Relaxed structures: Pmmn Cu3Al(100) on Fm-3m PbSe(111)

3 cells of Cu3Al(100) on 4 of PbSe(111), with [001] along [1-10]; the film is strained by −1.5% and −3.4% in the plane and +1.4% along its normal. The learned potential PET-MAD placed the film on the substrate, for up to three pairs of terminations. DFT then relaxed up to 6 Å on each side of the interface, with the rest of the substrate held and the rest of the film rigid, and the same atoms of each slab alone.

The strained slab of Pmmn Cu3Al(100) alone (18 Al and 54 Cu atoms), relaxed in r2SCAN+rVV10:
72
Lattice="-2.1726 3.763 0 -13.0356 -7.5261 0 0 0 24" pbc="T T F"
Al -11.853 -6.775 6.604
Al -7.508 -4.266 6.604
Al -3.163 -1.758 6.604
Cu -14.03 -5.513 6.716
Cu -9.685 -5.512 6.721
Cu -11.858 -4.259 6.716
Cu -9.684 -3.004 6.716
Cu -5.34 -3.003 6.721
Cu -7.513 -1.75 6.716
Cu -5.339 -0.495 6.716
Cu -0.995 -0.495 6.721
Cu -3.168 0.758 6.716
Cu -13.297 -6.753 8.821
Cu -11.149 -5.513 8.821
Cu -13.31 -4.25 8.848
Cu -8.952 -4.245 8.821
Al -11.133 -3.004 8.819
Cu -6.804 -3.005 8.821
Cu -8.965 -1.741 8.848
Cu -4.607 -1.736 8.821
Al -6.788 -0.495 8.819
Cu -2.459 -0.496 8.82
Cu -4.62 0.767 8.848
Al -2.443 2.014 8.82
Cu -14.038 -5.509 10.94
Cu -9.696 -5.493 10.934
Cu -11.855 -4.249 10.94
Cu -9.693 -3 10.94
Cu -5.351 -2.984 10.934
Cu -7.51 -1.74 10.94
Cu -5.348 -0.491 10.94
Cu -1.006 -0.475 10.934
Cu -3.165 0.769 10.94
Al -11.864 -6.755 10.957
Al -7.518 -4.246 10.957
Al -3.173 -1.737 10.957
Cu -13.307 -6.761 13.053
Cu -11.138 -5.507 13.056
Cu -13.306 -4.257 13.055
Cu -8.961 -4.253 13.053
Al -11.132 -3.005 13.053
Cu -6.793 -2.998 13.056
Cu -8.961 -1.748 13.055
Cu -4.616 -1.744 13.053
Al -6.787 -0.496 13.053
Cu -2.447 -0.49 13.056
Cu -4.616 0.76 13.055
Al -2.442 2.013 13.053
Al -11.86 -6.752 15.158
Cu -14.038 -5.509 15.151
Cu -9.682 -5.508 15.152
Cu -11.85 -4.246 15.153
Al -7.514 -4.243 15.158
Cu -9.693 -3 15.151
Cu -5.337 -2.999 15.152
Cu -7.505 -1.737 15.153
Al -3.169 -1.735 15.158
Cu -5.348 -0.491 15.151
Cu -0.992 -0.491 15.152
Cu -3.16 0.771 15.153
Cu -13.304 -6.772 17.265
Cu -11.135 -5.52 17.267
Cu -13.304 -4.263 17.258
Cu -8.958 -4.263 17.265
Cu -6.789 -3.011 17.267
Cu -8.959 -1.754 17.258
Cu -4.613 -1.755 17.265
Cu -2.444 -0.502 17.267
Cu -4.614 0.754 17.258
Al -11.133 -3.007 17.362
Al -6.788 -0.498 17.362
Al -2.443 2.01 17.362
